Relaxed structures from a DFT study of H on N's site in Al7BN8 (Cm)

They can include metastable forms and reference structures, such as a clean host or a free molecule. Learned potentials proposed many of the starting structures, and made any amorphous part.

A periodic cell (Al105B15HN119, charge +1, atomic moments summing to 0.5 μB), relaxed in r2SCAN:
240
Lattice="9.7746 -9.1373 5.2844 -9.7746 -9.1373 -5.2844 4.8652 -9.1373 -10.5552" pbc="T T T"
Al -4.964 -16.68 -13.183
Al 0.063 -22.854 -13.138
N -1.782 -19.66 -13.068
N -1.782 -16.89 -13.068
Al 0.064 -13.696 -13.138
N 0.829 -21.331 -12.288
H -3.502 -18.274 -12.27
B -2.164 -18.275 -12.268
N 0.688 -18.275 -12.269
N -4.232 -15.28 -12.281
Al -2.376 -15.251 -12.263
N 0.829 -15.219 -12.288
N 2.983 -21.329 -10.673
N -1.826 -18.275 -10.678
N 2.983 -15.221 -10.673
N -1.921 -12.189 -10.682
Al -4.903 -15.233 -10.563
Al -0.025 -12.191 -10.561
N 3.132 -24.375 -10.532
Al 0.133 -21.323 -10.534
Al 0.062 -18.275 -10.54
N 3.143 -18.275 -10.525
N -1.749 -15.232 -10.538
Al 0.133 -15.227 -10.534
N 3.132 -12.175 -10.532
Al 4.862 -9.138 -10.547
N -4.261 -16.75 -9.679
Al -2.366 -16.729 -9.657
Al 2.441 -10.695 -9.671
N 5.498 -25.934 -9.596
Al 2.489 -22.88 -9.642
N 5.492 -22.831 -9.625
N 0.632 -19.783 -9.628
Al 2.51 -19.772 -9.638
N 5.494 -19.828 -9.632
N 0.631 -16.767 -9.628
Al 2.51 -16.778 -9.638
N 5.494 -16.722 -9.632
N -4.279 -13.743 -9.646
Al -2.396 -13.744 -9.649
N 0.609 -13.678 -9.634
Al 2.49 -13.669 -9.642
N 5.493 -13.72 -9.625
N 0.576 -10.688 -9.644
N 5.498 -10.616 -9.595
Al 0.078 -19.809 -7.855
Al 4.958 -19.79 -7.852
Al 9.834 -19.811 -7.855
Al 4.958 -16.76 -7.852
Al 0.079 -16.741 -7.855
Al 9.834 -16.739 -7.855
Al -4.814 -13.693 -7.864
Al 0.06 -13.727 -7.859
Al -4.813 -10.672 -7.86
Al 0.061 -10.651 -7.856
Al 4.81 -10.733 -7.899
N 3.035 -22.973 -7.792
Al 4.956 -22.863 -7.849
N 7.915 -22.734 -7.794
N 7.916 -19.929 -7.796
N 3.044 -19.674 -7.793
N 3.044 -16.877 -7.793
N -1.845 -16.631 -7.811
N 7.916 -16.622 -7.796
N -1.854 -13.836 -7.806
N 7.915 -13.816 -7.794
Al 4.956 -13.688 -7.849
N 3.035 -13.577 -7.792
N -6.732 -10.783 -7.799
N 2.954 -10.815 -7.814
N -1.853 -10.536 -7.802
N 2.954 -7.461 -7.814
N 0.659 -21.319 -6.989
Al 2.499 -21.318 -6.978
N 5.703 -21.333 -7.009
B 7.333 -21.328 -6.992
N 10.422 -21.322 -6.989
N 0.824 -18.275 -7.011
B 2.456 -18.275 -6.993
N 5.54 -18.275 -6.991
Al 7.379 -18.275 -6.982
N 10.579 -18.275 -7.011
N -4.062 -15.234 -7.029
B -2.43 -15.231 -7.005
N 0.659 -15.231 -6.989
Al 2.499 -15.233 -6.979
N 5.703 -15.217 -7.009
B 7.332 -15.222 -6.992
N 10.421 -15.228 -6.988
B -7.311 -12.175 -6.997
N -4.227 -12.186 -6.998
Al -2.387 -12.186 -6.986
N 0.799 -12.197 -7.009
B 2.415 -12.205 -6.992
Al 7.399 -12.162 -6.979
N 5.543 -12.133 -6.997
N -4.064 -9.137 -7.02
B -2.435 -9.137 -7.002
N 0.652 -9.138 -6.997
Al 2.493 -9.138 -6.989
N 2.979 -18.275 -5.395
N 12.738 -18.275 -5.387
N -1.907 -15.232 -5.405
N 7.853 -15.223 -5.397
N -6.786 -12.173 -5.392
N 2.973 -12.183 -5.399
N -1.901 -9.137 -5.405
N 2.973 -6.092 -5.399
N 3.134 -21.321 -5.252
Al 5.01 -21.323 -5.251
Al 0.13 -18.275 -5.254
Al 4.878 -18.275 -5.275
N 8.003 -18.275 -5.254
Al 9.872 -18.275 -5.258
Al -0.006 -15.232 -5.275
N 3.134 -15.228 -5.252
Al 5.01 -15.226 -5.251
Al 9.749 -15.221 -5.277
Al -4.881 -12.183 -5.28
N -1.752 -12.189 -5.259
Al 0.118 -12.195 -5.251
Al 4.872 -12.18 -5.279
N 8.025 -12.18 -5.254
N -6.624 -9.138 -5.252
Al -4.741 -9.138 -5.26
Al -0.006 -9.137 -5.281
Al 0.118 -6.08 -5.252
N 3.081 -9.137 -5.241
Al 4.916 -9.137 -5.21
N 0.616 -19.822 -4.352
Al 2.498 -19.829 -4.361
N 5.494 -19.774 -4.355
Al 7.374 -19.768 -4.362
Al -2.387 -16.785 -4.368
N 5.494 -16.775 -4.356
Al 7.375 -16.782 -4.362
N 0.616 -16.728 -4.352
Al 2.498 -16.72 -4.361
N 10.35 -16.725 -4.36
Al 12.215 -16.718 -4.386
N -4.268 -13.683 -4.362
Al -2.386 -13.678 -4.367
Al 2.493 -13.744 -4.36
N 5.495 -13.669 -4.362
Al 7.378 -13.668 -4.365
N -4.249 -10.687 -4.368
Al -2.371 -10.693 -4.372
N 5.513 -10.663 -4.395
Al 7.408 -10.683 -4.373
N 0.596 -10.641 -4.356
Al 2.464 -10.644 -4.358
N -4.25 -7.588 -4.368
Al -2.371 -7.582 -4.372
N 0.596 -7.634 -4.356
Al 2.464 -7.631 -4.358
N 0.615 -4.536 -4.35
Al 2.493 -4.531 -4.36
N 0.614 -13.738 -4.35
N 10.383 -13.734 -4.35
Al -7.247 -10.62 -4.35
Al -7.247 -7.656 -4.35
Al 0.075 -16.768 -2.576
Al 9.836 -16.761 -2.572
Al 4.961 -16.739 -2.576
Al 0.082 -13.7 -2.571
Al 4.96 -13.718 -2.58
Al 9.834 -13.686 -2.575
Al -4.735 -10.658 -2.583
Al 0.079 -10.677 -2.573
Al 4.968 -10.648 -2.588
Al -4.735 -7.618 -2.582
Al 0.079 -7.598 -2.573
Al 4.968 -7.627 -2.587
Al 0.082 -4.575 -2.572
N -1.843 -16.88 -2.521
N 7.921 -16.876 -2.517
N 3.042 -16.629 -2.515
N 3.044 -13.836 -2.516
N -1.833 -13.586 -2.521
N 7.92 -13.576 -2.522
N -1.832 -10.792 -2.52
N 7.93 -10.781 -2.527
N 3.051 -10.539 -2.53
N 3.051 -7.735 -2.53
N -1.832 -7.483 -2.52
N -1.833 -4.689 -2.521
N 3.044 -4.439 -2.516
N 0.665 -18.275 -1.7
Al 2.509 -18.275 -1.693
Al -2.377 -15.229 -1.706
N 0.832 -15.239 -1.727
B 2.463 -15.237 -1.713
N 5.548 -15.225 -1.714
Al 7.388 -15.226 -1.701
N 10.574 -15.216 -1.725
B 12.19 -15.207 -1.708
B -2.409 -12.193 -1.715
N 0.672 -12.188 -1.711
Al 2.511 -12.187 -1.7
N 5.712 -12.178 -1.745
B 7.344 -12.181 -1.721
Al -2.342 -9.137 -1.7
N 0.834 -9.138 -1.738
B 2.462 -9.137 -1.722
N 5.552 -9.137 -1.725
Al 7.395 -9.137 -1.702
B -2.409 -6.082 -1.715
N 0.672 -6.088 -1.711
Al 2.511 -6.088 -1.7
Al -2.376 -3.045 -1.706
N 0.833 -3.036 -1.727
N 2.989 -15.239 -0.108
N 7.867 -12.18 -0.121
N 2.99 -9.138 -0.126
Al 0.145 -15.237 0.026
Al 4.893 -15.23 0.005
N 8.023 -15.222 0.025
Al 0.015 -12.191 0.006
N 3.148 -12.187 0.024
Al 5.025 -12.181 0.021
Al 9.768 -12.18 0.009
Al 0.154 -9.138 0.026
Al 4.889 -9.138 -0.004
N 8.026 -9.137 0.025
Al 0.015 -6.084 0.006
N 3.148 -6.089 0.025
Al 5.026 -6.094 0.021
Al 0.145 -3.039 0.026
Al 2.511 -13.678 0.915
N 5.507 -13.729 0.922
Al 7.388 -13.734 0.918
Al 2.51 -10.696 0.913
N 5.505 -10.632 0.92
Al 7.387 -10.627 0.916
Al 2.51 -7.58 0.913
N 5.505 -7.643 0.921
Al 2.511 -4.598 0.915
Al 9.85 -10.645 2.709
N 7.932 -10.532 2.763
B 7.343 -9.137 3.56

A periodic cell (Al42B6HN47), relaxed in r2SCAN:
96
Lattice="9.7657 0 0.0055 4.8829 -9.1373 0.0027 -0.0177 0 -10.5579" pbc="T T T"
Al 5.05 -6.101 -10.491
Al 9.785 -6.086 -10.517
N 12.934 -6.093 -10.489
Al 4.902 -3.056 -10.519
N 8.049 -3.051 -10.493
Al 9.931 -3.042 -10.488
N 3.171 -0.002 -10.493
Al 5.045 -0.002 -10.506
Al -0.006 -0.004 -10.444
Al 7.418 -7.656 -9.6
N 5.558 -7.624 -9.569
N 10.405 -7.587 -9.607
Al 12.29 -7.587 -9.605
Al 2.514 -4.601 -9.605
N 10.399 -4.595 -9.589
N 5.515 -4.548 -9.593
Al 7.397 -4.544 -9.602
N 5.519 -1.554 -9.608
Al 7.404 -1.558 -9.609
Al 2.533 -1.486 -9.604
N 10.439 -1.521 -9.562
H 8.927 0 -8.549
Al 4.835 -7.693 -7.837
Al 9.969 -7.594 -7.815
N 3.041 -4.646 -7.759
Al 4.957 -4.632 -7.818
N 7.926 -4.499 -7.756
Al 9.84 -4.511 -7.813
Al 5.084 -1.548 -7.816
Al 9.707 -1.449 -7.835
N 8.018 -7.798 -7.735
N 12.713 -7.362 -7.719
N 7.82 -1.786 -7.724
N 3.131 -1.349 -7.735
N 5.546 -6.179 -6.974
N 10.583 -6.031 -6.954
N 5.695 -3.113 -6.955
B 7.322 -3.096 -6.954
N 10.426 -2.96 -6.971
B 2.994 -0.004 -6.969
N 5.61 -0.002 -6.963
Al 7.478 -0.004 -6.981
Al 7.393 -6.139 -6.938
B 12.21 -6.053 -6.95
Al 2.506 -3.008 -6.941
N 3.071 -0.005 -5.415
N 12.761 -6.073 -5.338
N 7.877 -3.072 -5.34
Al 0.087 -0.001 -5.287
Al 4.896 -6.118 -5.247
N 8.029 -6.103 -5.213
Al 9.902 -6.071 -5.207
Al 5.018 -3.073 -5.207
N 3.145 -3.041 -5.217
Al 9.776 -3.025 -5.244
Al 5 -0.004 -5.225
N 7.981 -0.004 -5.2
N 5.527 -7.625 -4.336
Al 7.406 -7.594 -4.337
N 10.4 -7.621 -4.314
Al 12.28 -7.63 -4.32
N 5.511 -4.621 -4.314
Al 7.394 -4.615 -4.317
Al 2.51 -4.53 -4.321
N 10.393 -4.523 -4.314
Al 2.521 -1.552 -4.339
N 5.516 -1.522 -4.314
Al 7.397 -1.516 -4.322
N 10.409 -1.516 -4.335
N 12.834 -7.738 -2.488
Al 4.985 -7.649 -2.538
Al 9.864 -7.602 -2.534
N 7.947 -7.506 -2.49
N 7.947 -4.71 -2.475
Al 4.982 -4.568 -2.533
Al 9.865 -4.575 -2.533
N 3.064 -4.436 -2.478
N 3.061 -1.64 -2.492
Al 4.978 -1.54 -2.536
Al 9.868 -1.496 -2.536
N 7.951 -1.408 -2.49
N 5.741 -6.104 -1.701
B 7.369 -6.099 -1.68
N 10.462 -6.089 -1.676
Al 12.306 -6.096 -1.658
N 5.577 -3.052 -1.679
Al 7.42 -3.051 -1.661
B 2.485 -3.048 -1.683
N 10.622 -3.039 -1.697
N 5.729 -0.002 -1.714
B 7.367 -0.004 -1.687
N 0.679 -0.004 -1.636
Al 2.52 -0.004 -1.649
N 7.908 -6.099 -0.076
N 3.025 -3.045 -0.078
N 7.872 -0.004 -0.132

A periodic cell (Al42B6HN47, charge +2), relaxed in HSE06:
96
Lattice="9.7657 0 0.0055 4.8829 -9.1373 0.0027 -0.0177 0 -10.5579" pbc="T T T"
Al 5.022 -6.088 -10.547
N 12.909 -6.095 -10.529
N 8.025 -3.044 -10.532
Al 9.904 -3.05 -10.543
N 3.126 -0.001 -10.536
Al 5.001 0 -10.546
Al 12.227 -7.582 -9.684
Al 7.344 -1.557 -9.686
N 5.497 -7.658 -9.609
Al 7.389 -7.659 -9.644
N 10.359 -7.584 -9.643
Al 2.49 -4.606 -9.648
N 10.372 -4.59 -9.623
N 5.489 -4.548 -9.626
Al 7.373 -4.532 -9.645
N 5.476 -1.553 -9.646
Al 2.506 -1.48 -9.646
N 10.379 -1.479 -9.605
Al 9.919 -7.599 -7.861
Al 4.804 -7.461 -7.944
Al 4.952 -4.578 -7.855
Al 9.836 -4.558 -7.852
Al 9.688 -1.676 -7.939
Al 5.036 -1.54 -7.864
N 7.965 -7.797 -7.766
N 12.736 -7.482 -7.806
N 3.03 -4.688 -7.786
N 7.915 -4.451 -7.784
N 7.853 -1.659 -7.809
N 3.083 -1.341 -7.768
N 5.541 -6.126 -6.993
Al 7.39 -6.108 -6.968
N 10.59 -6.064 -6.994
B 12.196 -6.048 -6.967
N 5.705 -3.073 -6.996
B 7.314 -3.09 -6.971
Al 2.508 -3.03 -6.971
N 10.426 -3.011 -6.989
H 0.328 -0.002 -7.022
B 3.004 0 -7.002
N 5.534 0 -6.987
Al 7.367 -0.001 -6.982
N 3.02 0 -5.465
N 12.739 -6.086 -5.404
N 7.857 -3.052 -5.407
Al 4.87 -6.088 -5.27
N 8.018 -6.095 -5.256
Al 9.754 -3.051 -5.266
N 3.136 -3.044 -5.258
Al 9.892 -6.078 -5.239
Al 5.009 -3.06 -5.241
Al 4.949 0 -5.241
N 7.969 -0.001 -5.247
Al 0.018 0 -5.125
N 5.509 -7.603 -4.38
Al 7.399 -7.577 -4.368
N 5.497 -4.607 -4.353
Al 7.378 -4.611 -4.353
Al 2.496 -4.527 -4.355
Al 2.515 -1.562 -4.371
N 10.391 -1.534 -4.377
N 10.371 -7.626 -4.343
Al 12.242 -7.625 -4.348
N 10.38 -4.532 -4.35
N 5.488 -1.511 -4.345
Al 7.358 -1.514 -4.35
Al 4.964 -7.623 -2.569
Al 9.842 -7.6 -2.559
Al 4.961 -4.557 -2.572
Al 9.844 -4.581 -2.569
Al 4.959 -1.539 -2.562
Al 9.847 -1.515 -2.566
N 12.812 -7.742 -2.521
N 7.923 -7.491 -2.523
N 7.925 -4.711 -2.511
N 3.042 -4.428 -2.513
N 3.039 -1.647 -2.526
N 7.93 -1.398 -2.523
N 5.722 -6.097 -1.74
B 7.344 -6.092 -1.724
N 10.436 -6.088 -1.707
Al 12.276 -6.084 -1.697
N 5.553 -3.05 -1.709
Al 7.393 -3.055 -1.7
B 2.46 -3.047 -1.727
N 10.604 -3.039 -1.737
N 0.666 0 -1.716
Al 2.506 0 -1.705
N 5.722 0 -1.739
B 7.343 -0.001 -1.731
N 7.862 -6.098 -0.11
N 2.978 -3.041 -0.112
N 7.865 -0.002 -0.132
Al 9.762 -6.08 -0.001
Al 4.878 -3.058 -0.003
Al 9.759 0 -0.004

A periodic cell (Al42B6HN47, charge +1, net moment 1 μB), relaxed in HSE06:
96
Lattice="9.7657 0 0.0055 4.8829 -9.1373 0.0027 -0.0177 0 -10.5579" pbc="T T T"
Al 4.848 -3.056 -10.552
Al 5.007 -6.097 -10.531
Al 9.731 -6.082 -10.549
N 12.893 -6.091 -10.524
N 8.01 -3.048 -10.528
Al 9.89 -3.042 -10.529
N 3.11 0 -10.525
Al 4.986 -0.001 -10.535
Al 9.735 -0.001 -10.546
Al 12.214 -7.577 -9.67
Al 7.329 -1.562 -9.674
N 5.483 -7.659 -9.595
Al 7.379 -7.654 -9.618
N 10.349 -7.584 -9.639
Al 2.476 -4.602 -9.639
N 5.475 -4.55 -9.622
N 10.358 -4.588 -9.62
Al 7.359 -4.536 -9.636
N 5.465 -1.554 -9.642
Al 2.496 -1.484 -9.62
N 10.366 -1.48 -9.593
Al 4.798 -7.54 -7.901
Al 9.678 -1.6 -7.898
N 7.973 -7.757 -7.774
Al 9.885 -7.612 -7.845
N 12.709 -7.445 -7.801
N 3.015 -4.688 -7.783
Al 4.937 -4.594 -7.847
N 7.899 -4.451 -7.781
Al 9.82 -4.544 -7.844
N 7.823 -1.696 -7.806
Al 5.001 -1.525 -7.848
N 3.089 -1.379 -7.776
H 6.255 -9.134 -6.981
B 7.596 -9.136 -6.977
N 5.528 -6.145 -6.993
Al 7.381 -6.116 -6.972
N 10.575 -6.058 -6.991
B 12.18 -6.055 -6.982
N 5.688 -3.08 -6.993
B 7.296 -3.082 -6.987
Al 2.498 -3.021 -6.974
N 10.41 -2.993 -6.99
N 5.557 0 -6.983
Al 7.392 -0.001 -6.983
N 12.73 -6.086 -5.392
N 7.847 -3.052 -5.395
N 3.043 0 -5.394
Al 4.862 -6.096 -5.271
Al 9.744 -3.042 -5.269
Al 4.929 0 -5.255
N 8.003 -6.094 -5.247
Al 9.879 -6.08 -5.238
Al 4.995 -3.058 -5.24
N 3.12 -3.044 -5.249
Al 0.03 -0.001 -5.196
N 7.962 -0.001 -5.231
N 5.499 -7.612 -4.382
Al 7.395 -7.591 -4.361
Al 7.366 -4.609 -4.352
Al 2.483 -4.529 -4.354
Al 2.512 -1.547 -4.364
N 10.382 -1.527 -4.379
N 10.368 -7.623 -4.336
Al 12.234 -7.626 -4.343
N 5.482 -4.61 -4.349
N 10.366 -4.528 -4.346
N 5.485 -1.514 -4.339
Al 7.351 -1.513 -4.345
Al 4.955 -7.63 -2.574
Al 9.833 -7.599 -2.558
Al 4.95 -4.56 -2.567
Al 9.832 -4.579 -2.564
Al 4.95 -1.539 -2.561
Al 9.838 -1.509 -2.571
N 12.803 -7.743 -2.51
N 7.912 -7.487 -2.509
N 7.913 -4.709 -2.506
N 3.03 -4.43 -2.508
N 3.029 -1.651 -2.511
N 7.921 -1.396 -2.513
N 5.707 -6.102 -1.732
B 7.333 -6.098 -1.714
N 10.425 -6.086 -1.7
Al 12.266 -6.084 -1.692
N 5.542 -3.052 -1.703
Al 7.383 -3.054 -1.695
B 2.45 -3.041 -1.716
N 10.59 -3.036 -1.729
N 0.655 0 -1.706
Al 2.497 0 -1.692
N 5.709 0 -1.731
B 7.333 0 -1.721
N 7.848 -6.097 -0.109
N 2.965 -3.042 -0.111
N 7.857 -0.001 -0.12

A periodic cell (Al42B6HN47), relaxed in HSE06:
96
Lattice="9.7657 0 0.0055 4.8829 -9.1373 0.0027 -0.0177 0 -10.5579" pbc="T T T"
Al 5.007 -6.111 -10.516
Al 9.729 -6.081 -10.546
N 12.893 -6.084 -10.525
Al 4.846 -3.058 -10.549
N 8.01 -3.055 -10.53
Al 9.89 -3.027 -10.513
N 3.109 0 -10.521
Al 4.987 0 -10.531
Al 9.743 -0.001 -10.53
N 10.361 -7.582 -9.653
Al 12.223 -7.57 -9.661
N 5.476 -1.556 -9.655
Al 7.338 -1.57 -9.666
N 5.48 -7.663 -9.571
Al 7.379 -7.653 -9.603
Al 2.474 -4.599 -9.635
N 5.473 -4.553 -9.623
N 10.356 -4.585 -9.62
Al 7.357 -4.54 -9.633
Al 2.496 -1.485 -9.605
N 10.363 -1.476 -9.568
Al 4.782 -7.657 -7.836
N 8.031 -7.73 -7.794
Al 9.921 -7.602 -7.848
N 12.678 -7.412 -7.8
N 3.01 -4.679 -7.784
Al 4.931 -4.624 -7.844
N 7.894 -4.46 -7.783
Al 9.814 -4.513 -7.842
N 7.792 -1.731 -7.806
Al 5.037 -1.534 -7.85
Al 9.662 -1.484 -7.833
N 3.146 -1.405 -7.794
H 6.421 -9.129 -7.045
B 7.625 -9.135 -7
N 5.523 -6.179 -7.001
Al 7.381 -6.131 -6.982
B 12.171 -6.052 -6.997
N 10.57 -6.032 -6.989
N 5.682 -3.104 -6.99
B 7.286 -3.085 -7.002
Al 2.498 -3.006 -6.983
N 10.406 -2.959 -6.997
N 5.58 0.001 -6.987
Al 7.43 -0.002 -6.975
N 12.729 -6.083 -5.385
N 7.845 -3.055 -5.388
N 3.079 0 -5.384
Al 4.862 -6.112 -5.278
Al 9.744 -3.027 -5.275
Al 4.951 0 -5.258
Al 9.747 -0.003 -5.297
N 7.994 -6.098 -5.248
Al 9.869 -6.073 -5.241
Al 4.985 -3.065 -5.243
N 3.11 -3.041 -5.249
N 7.904 -0.001 -5.19
N 5.486 -7.637 -4.396
Al 7.386 -7.608 -4.375
Al 7.361 -4.611 -4.357
Al 2.478 -4.527 -4.359
Al 2.503 -1.53 -4.377
N 10.37 -1.503 -4.392
N 10.361 -7.61 -4.331
Al 12.224 -7.62 -4.332
N 5.476 -4.618 -4.349
N 10.359 -4.52 -4.346
N 5.478 -1.528 -4.333
Al 7.341 -1.519 -4.334
Al 4.952 -7.641 -2.588
Al 9.824 -7.596 -2.558
Al 4.945 -4.568 -2.567
Al 9.828 -4.571 -2.564
Al 4.941 -1.542 -2.561
Al 9.835 -1.499 -2.585
N 12.799 -7.739 -2.499
N 7.904 -7.489 -2.51
N 7.907 -4.709 -2.508
N 3.025 -4.43 -2.51
N 3.021 -1.649 -2.513
N 7.917 -1.4 -2.502
N 5.7 -6.11 -1.73
B 7.327 -6.102 -1.713
N 10.419 -6.081 -1.701
Al 12.262 -6.082 -1.688
N 5.536 -3.057 -1.703
Al 7.379 -3.056 -1.692
B 2.444 -3.036 -1.715
N 10.583 -3.028 -1.726
N 0.651 -0.001 -1.7
Al 2.491 -0.001 -1.688
N 5.705 0 -1.732
B 7.332 0 -1.713
N 7.845 -6.099 -0.113
N 2.962 -3.04 -0.115
N 7.861 -0.001 -0.113

A periodic cell (Al42B6HN47, charge -1, net moment 1 μB), relaxed in HSE06:
96
Lattice="9.7657 0 0.0055 4.8829 -9.1373 0.0027 -0.0177 0 -10.5579" pbc="T T T"
Al 5.017 -6.105 -10.525
N 12.9 -6.089 -10.535
N 8.017 -3.048 -10.539
Al 9.9 -3.033 -10.524
N 3.13 0 -10.536
Al 5.009 0 -10.545
Al 9.736 0 -10.488
N 10.386 -7.582 -9.67
N 5.501 -1.555 -9.673
Al 7.372 -1.548 -9.652
N 5.515 -7.633 -9.6
Al 7.395 -7.646 -9.625
Al 12.257 -7.59 -9.647
Al 2.484 -4.599 -9.644
N 10.366 -4.588 -9.631
N 5.483 -4.549 -9.633
Al 7.367 -4.537 -9.641
Al 2.513 -1.491 -9.627
N 10.399 -1.506 -9.6
Al 4.758 -7.742 -7.864
Al 9.952 -7.594 -7.862
Al 4.929 -4.649 -7.853
Al 9.813 -4.487 -7.85
Al 5.069 -1.542 -7.864
Al 9.637 -1.399 -7.867
N 8.059 -7.73 -7.819
N 12.659 -7.338 -7.777
N 3.011 -4.653 -7.797
N 7.895 -4.484 -7.794
N 7.774 -1.802 -7.784
N 3.177 -1.405 -7.821
H 6.425 -9.135 -7.159
B 2.749 0.001 -7.063
N 10.488 -9.136 -7.007
N 5.516 -6.217 -7.025
Al 7.374 -6.152 -7.001
N 10.56 -6.009 -6.997
B 12.168 -6.034 -7.007
N 5.674 -3.128 -6.997
B 7.284 -3.103 -7.01
Al 2.491 -2.984 -7.004
N 10.399 -2.918 -7.021
Al 7.477 0 -7.023
N 12.725 -6.07 -5.384
N 7.842 -3.067 -5.388
N 3.063 0.001 -5.42
Al 14.62 -9.135 -5.293
Al 4.86 -6.133 -5.298
N 7.983 -6.103 -5.261
Al 9.859 -6.065 -5.257
Al 4.975 -3.072 -5.259
N 3.1 -3.034 -5.263
Al 9.742 -3.004 -5.296
Al 4.95 0 -5.289
N 7.882 0 -5.2
N 5.482 -7.631 -4.372
Al 7.374 -7.613 -4.389
N 10.35 -7.606 -4.351
Al 12.217 -7.617 -4.351
N 5.47 -4.625 -4.366
Al 7.356 -4.615 -4.37
Al 2.473 -4.522 -4.372
N 10.353 -4.511 -4.364
Al 2.491 -1.524 -4.392
N 5.467 -1.53 -4.354
Al 7.334 -1.52 -4.354
N 10.365 -1.503 -4.373
Al 4.951 -7.642 -2.579
Al 9.822 -7.596 -2.577
Al 4.947 -4.569 -2.583
Al 9.83 -4.568 -2.582
Al 4.939 -1.541 -2.58
Al 9.834 -1.495 -2.578
N 12.797 -7.732 -2.52
N 7.904 -7.491 -2.523
N 7.909 -4.709 -2.52
N 3.027 -4.428 -2.522
N 3.021 -1.646 -2.526
N 7.915 -1.405 -2.523
N 5.698 0.001 -1.757
N 5.706 -6.1 -1.737
B 7.335 -6.096 -1.724
N 10.424 -6.08 -1.72
Al 12.267 -6.086 -1.698
N 5.541 -3.056 -1.723
Al 7.384 -3.051 -1.702
B 2.451 -3.041 -1.727
N 10.589 -3.036 -1.736
N 0.646 0 -1.683
Al 2.486 0 -1.692
B 7.336 0.001 -1.728
N 7.853 0 -0.179
N 7.867 -6.091 -0.132
N 2.984 -3.047 -0.135
Al 9.766 -6.082 0
Al 4.883 -3.055 -0.003

A periodic cell (Al42B6HN47, charge -2), relaxed in HSE06:
96
Lattice="9.7657 0 0.0055 4.8829 -9.1373 0.0027 -0.0177 0 -10.5579" pbc="T T T"
Al 4.881 -3.046 -10.552
Al 5.015 -6.115 -10.516
Al 9.763 -6.091 -10.549
N 12.9 -6.125 -10.517
N 8.017 -3.011 -10.52
Al 9.897 -3.022 -10.514
N 3.145 0 -10.536
Al 9.692 0 -10.468
N 10.405 -7.588 -9.668
N 5.52 -1.548 -9.672
Al 12.299 -7.69 -9.595
N 5.53 -7.635 -9.592
Al 7.406 -7.647 -9.62
Al 2.489 -4.62 -9.638
N 5.485 -4.55 -9.631
N 10.367 -4.586 -9.629
Al 7.372 -4.516 -9.635
Al 2.524 -1.491 -9.622
N 10.413 -1.502 -9.589
Al 7.415 -1.448 -9.6
Al 4.709 -7.735 -7.877
Al 9.98 -7.586 -7.862
Al 4.923 -4.652 -7.85
Al 5.098 -1.551 -7.864
Al 9.59 -1.403 -7.875
N 8.079 -7.731 -7.817
N 3.01 -4.617 -7.792
N 7.894 -4.519 -7.789
Al 9.807 -4.484 -7.847
N 3.196 -1.405 -7.818
N 12.64 -7.244 -7.725
N 7.756 -1.894 -7.733
H 6.446 -9.136 -7.179
B 7.646 -9.136 -7.076
Al 7.49 0.001 -7.121
N 5.511 -6.22 -7.023
Al 7.37 -6.17 -6.999
N 10.55 -5.986 -6.981
B 12.168 -5.99 -6.981
N 5.665 -3.151 -6.981
B 7.284 -3.147 -6.985
Al 2.486 -2.966 -7.001
N 10.394 -2.917 -7.018
N 5.608 0.001 -7.017
N 12.724 -6.04 -5.364
N 7.841 -3.096 -5.369
N 3.069 0.001 -5.416
Al 4.856 -6.133 -5.297
N 7.972 -6.106 -5.251
Al 9.847 -6.055 -5.252
Al 4.963 -3.082 -5.253
N 3.089 -3.03 -5.253
Al 9.738 -3.004 -5.294
Al 4.958 0 -5.3
Al 9.72 0 -5.34
N 7.866 0 -5.247
N 5.478 -7.642 -4.384
Al 7.368 -7.62 -4.389
N 10.345 -7.601 -4.363
Al 12.216 -7.614 -4.389
N 5.464 -4.63 -4.351
Al 2.467 -4.515 -4.351
Al 2.485 -1.516 -4.392
N 5.463 -1.536 -4.365
Al 7.333 -1.523 -4.392
N 10.362 -1.495 -4.382
Al 7.35 -4.622 -4.349
N 10.347 -4.507 -4.348
N 12.795 -7.721 -2.571
Al 4.947 -7.649 -2.587
Al 9.818 -7.594 -2.587
Al 4.944 -4.571 -2.568
Al 9.827 -4.566 -2.566
Al 4.935 -1.542 -2.59
Al 9.83 -1.489 -2.585
N 7.913 -1.416 -2.574
N 7.901 -7.489 -2.522
N 7.906 -4.706 -2.502
N 3.024 -4.43 -2.504
N 3.018 -1.647 -2.525
N 5.683 0.001 -1.79
B 7.338 0.001 -1.791
N 5.705 -6.105 -1.731
B 7.336 -6.093 -1.712
N 10.425 -6.085 -1.719
Al 12.271 -6.11 -1.685
N 5.542 -3.052 -1.722
B 2.453 -3.043 -1.715
Al 7.388 -3.027 -1.689
N 10.588 -3.031 -1.729
N 0.644 0 -1.677
Al 2.483 0 -1.683
N 7.835 0 -0.321
N 7.875 -6.085 -0.128
N 2.992 -3.051 -0.13
Al 5.053 0 0.004
